Relaxed structures from a DFT study of a free-standing (100) film of 6 cation layers cut from polar orthorhombic (Pca21) ZrO2; polar axis c, with 1 × (O replaced by 2 F) on each face per 26 Å² cell

They can include metastable forms, forms that only their symmetry keeps from distorting, and reference structures, such as a clean host or a free molecule. Many lattices were held, and may come from another functional. Learned potentials proposed many of the starting structures, and made any amorphous part.

A film (4 F, 22 O and 12 Zr atoms), relaxed in r2SCAN+rVV10:
38
Lattice="5.0622 0 0 0 5.0847 0 0 0 29.7" pbc="T T F"
F 2.772 4.957 7.023
O 2.272 2.413 7.205
F 0.166 0.413 7.476
Zr 1.363 3.82 8.155
Zr 3.513 1.351 8.322
O 4.663 3.065 8.801
O 2.264 0.055 9.491
O 2.334 2.597 9.75
O 4.684 0.551 10.128
Zr 3.707 3.866 10.716
Zr 1.293 1.27 11.055
O 0.302 3.102 11.568
O 2.684 0.002 12.099
O 2.667 2.546 12.344
O 0.298 0.549 12.808
Zr 1.318 3.811 13.369
Zr 3.67 1.275 13.688
O 4.683 3.096 14.233
O 2.305 0.008 14.731
O 2.305 2.55 14.968
O 4.683 0.554 15.466
Zr 3.672 3.818 16.01
Zr 1.319 1.269 16.33
O 0.3 3.093 16.892
O 2.669 0.006 17.355
O 2.687 2.546 17.6
O 0.305 0.562 18.131
Zr 1.298 3.816 18.644
Zr 3.711 1.328 18.983
O 4.689 3.096 19.572
O 2.338 0.059 19.948
O 2.269 2.602 20.208
O 4.669 0.526 20.899
Zr 3.518 3.898 21.377
Zr 1.367 1.283 21.544
F 0.171 2.959 22.224
O 2.278 4.961 22.494
F 2.776 2.421 22.677

A film (4 F, 22 O and 12 Zr atoms), relaxed in r2SCAN+rVV10:
38
Lattice="5.0622 0 0 0 5.0847 0 0 0 29.7" pbc="T T F"
F 2.811 5.002 7.007
F 2.376 2.48 7.158
O 0.251 0.432 7.52
Zr 1.32 3.993 8.142
Zr 3.741 1.253 8.364
O 4.709 3.052 8.818
O 2.334 0.025 9.505
O 2.375 2.56 9.739
O 4.732 0.519 10.146
Zr 3.709 3.805 10.729
Zr 1.359 1.276 11.054
O 0.335 3.084 11.578
O 2.725 5.074 12.104
O 2.705 2.536 12.349
O 0.343 0.543 12.821
Zr 1.343 3.805 13.376
Zr 3.713 1.257 13.698
O 4.714 3.084 14.242
O 2.342 5.077 14.74
O 2.338 2.535 14.975
O 4.718 0.539 15.475
Zr 3.701 3.803 16.02
Zr 1.353 1.256 16.339
O 0.332 3.079 16.901
O 2.7 5.076 17.364
O 2.718 2.531 17.611
O 0.335 0.547 18.141
Zr 1.326 3.801 18.655
Zr 3.742 1.312 18.994
O 4.72 3.08 19.584
O 2.367 0.044 19.96
O 2.299 2.587 20.22
O 4.697 0.51 20.91
Zr 3.544 3.884 21.391
Zr 1.394 1.27 21.556
F 0.193 2.941 22.239
O 2.305 4.95 22.507
F 2.795 2.411 22.693

A film (4 F, 22 O and 12 Zr atoms), relaxed in r2SCAN+rVV10:
38
Lattice="5.0622 0 0 0 5.0847 0 0 0 29.7" pbc="T T F"
F 2.81 4.995 6.998
F 2.376 2.473 7.149
O 0.25 0.425 7.51
Zr 1.32 3.986 8.133
Zr 3.74 1.246 8.355
O 4.71 3.044 8.809
O 2.334 0.017 9.496
O 2.376 2.552 9.731
O 4.732 0.512 10.137
Zr 3.711 3.797 10.719
Zr 1.359 1.269 11.046
O 0.337 3.077 11.57
O 2.727 5.066 12.096
O 2.707 2.528 12.34
O 0.345 0.536 12.813
Zr 1.348 3.799 13.368
Zr 3.713 1.247 13.69
O 4.718 3.077 14.233
O 2.344 5.068 14.735
O 2.344 2.525 14.965
O 4.719 0.534 15.467
Zr 3.714 3.789 16.01
Zr 1.349 1.256 16.332
O 0.347 3.079 16.886
O 2.71 5.07 17.36
O 2.729 2.524 17.604
O 0.34 0.534 18.13
Zr 1.362 3.812 18.654
Zr 3.714 1.254 18.98
O 4.736 3.054 19.562
O 2.38 0.009 19.97
O 2.339 2.559 20.204
O 4.715 0.502 20.89
Zr 3.746 3.787 21.345
Zr 1.326 1.442 21.568
O 0.256 2.967 22.189
F 2.387 5.017 22.552
F 2.816 2.453 22.702
